Relaxed crystal structures

Mn2MoSi (Fm-3m), relaxed in r2SCAN:
{"group": "Fm-3m", "cell": {"a": 5.741}, "sites": [["Mn", "8c", 0.25, 0.25, 0.25], ["Mo", "4b", 0.5, 0.5, 0.5], ["Si", "4a", 0, 0, 0]]}

Mn2MoSi (Fm-3m), relaxed in PBEsol:
{"group": "Fm-3m", "cell": {"a": 5.721}, "sites": [["Mn", "8c", 0.25, 0.25, 0.25], ["Mo", "4b", 0.5, 0.5, 0.5], ["Si", "4a", 0, 0, 0]]}

TaMoMn3Si (P63mc), relaxed in r2SCAN:
{"group": "P6_3mc", "cell": {"a": 4.829, "c": 7.804}, "sites": [["Ta", "2b", "1/3", "2/3", 0.063], ["Mo", "2b", "1/3", "2/3", 0.4367], ["Mn", "6c", 0.8298, 0.1702, 0.2507], ["Si", "2a", 0, 0, 0.001]]}

TiMoMn2 (Fm-3m), relaxed in r2SCAN:
{"group": "Fm-3m", "cell": {"a": 5.921}, "sites": [["Mn", "8c", 0.25, 0.25, 0.25], ["Mo", "4b", 0.5, 0.5, 0.5], ["Ti", "4a", 0, 0, 0]]}

ScMoCrMn3 (P63mc), relaxed in r2SCAN:
{"group": "P6_3mc", "cell": {"a": 5.085, "c": 8.031}, "sites": [["Sc", "2b", "1/3", "2/3", 0.063], ["Mo", "2b", "1/3", "2/3", 0.4245], ["Mn", "6c", 0.8291, 0.1709, 0.2449], ["Cr", "2a", 0, 0, -0.004]]}

ScMoCrMn3 (P63mc), no spin, relaxed in r2SCAN:
{"group": "P6_3mc", "cell": {"a": 4.819, "c": 7.76}, "sites": [["Sc", "2b", "1/3", "2/3", 0.063], ["Mo", "2b", "1/3", "2/3", 0.4383], ["Mn", "6c", 0.8279, 0.1721, 0.252], ["Cr", "2a", 0, 0, 0.0038]]}

Sc2MoMn6 (I41/amd), relaxed in r2SCAN:
{"group": "I4_1/amd", "origin": 2, "cell": {"a": 5.112, "c": 21.746}, "sites": [["Mo", "4a", 0, 0.75, 0.125], ["Sc", "8e", 0, 0.25, 0.2043], ["Mn", "8c", 0, 0, 0], ["Mn", "16h", 0, -0.0047, 0.3346]]}

Zr2MoMn2Fe (Cmcm), relaxed in r2SCAN:
{"group": "Cmcm", "cell": {"a": 5.156, "b": 8.828, "c": 8.602}, "sites": [["Zr", "8f", 0, 0.3317, 0.0665], ["Mo", "4a", 0, 0, 0], ["Fe", "4c", 0, 0.8383, 0.25], ["Mn", "8g", 0.2569, 0.0883, 0.25]]}

ZrNbMoMn3 (P63mc), relaxed in r2SCAN:
{"group": "P6_3mc", "cell": {"a": 5.076, "c": 8.522}, "sites": [["Zr", "2b", "1/3", "2/3", 0.066], ["Nb", "2b", "1/3", "2/3", 0.4333], ["Mn", "6c", 0.8289, 0.1711, 0.2488], ["Mo", "2a", 0, 0, -0.001]]}

Hf2TaMoMn5 (R-3m), relaxed in r2SCAN:
{"group": "R-3m", "cell": {"a": 5.061, "c": 37.42}, "sites": [["Hf", "6c", 0, 0, 0.2375], ["Hf", "6c", 0, 0, 0.459], ["Ta", "6c", 0, 0, 0.3191], ["Mo", "6c", 0, 0, 0.1097], ["Mn", "3a", 0, 0, 0], ["Mn", "9d", 0.5, 0, 0.5], ["Mn", "18h", 0.1711, 0.8289, 0.0531]]}

Sc2MoFe3 (P63/mmc), relaxed in r2SCAN:
{"group": "P6_3/mmc", "cell": {"a": 5.107, "c": 8.168}, "sites": [["Sc", "4f", "1/3", "2/3", 0.0616], ["Mo", "2a", 0, 0, 0], ["Fe", "6h", 0.8279, 0.6558, 0.25]]}

Y2MoFe3 (P63/mmc), relaxed in PBEsol:
{"group": "P6_3/mmc", "cell": {"a": 5.254, "c": 8.018}, "sites": [["Y", "4f", "1/3", "2/3", 0.0616], ["Mo", "2a", 0, 0, 0], ["Fe", "6h", 0.83, 0.66, 0.25]]}

LuYMoFe3 (P63mc), relaxed in r2SCAN:
{"group": "P6_3mc", "cell": {"a": 5.329, "c": 8.3}, "sites": [["Y", "2b", "1/3", "2/3", 0.06], ["Lu", "2b", "1/3", "2/3", 0.4427], ["Fe", "6c", 0.8307, 0.1693, 0.2501], ["Mo", "2a", 0, 0, -0.0008]]}
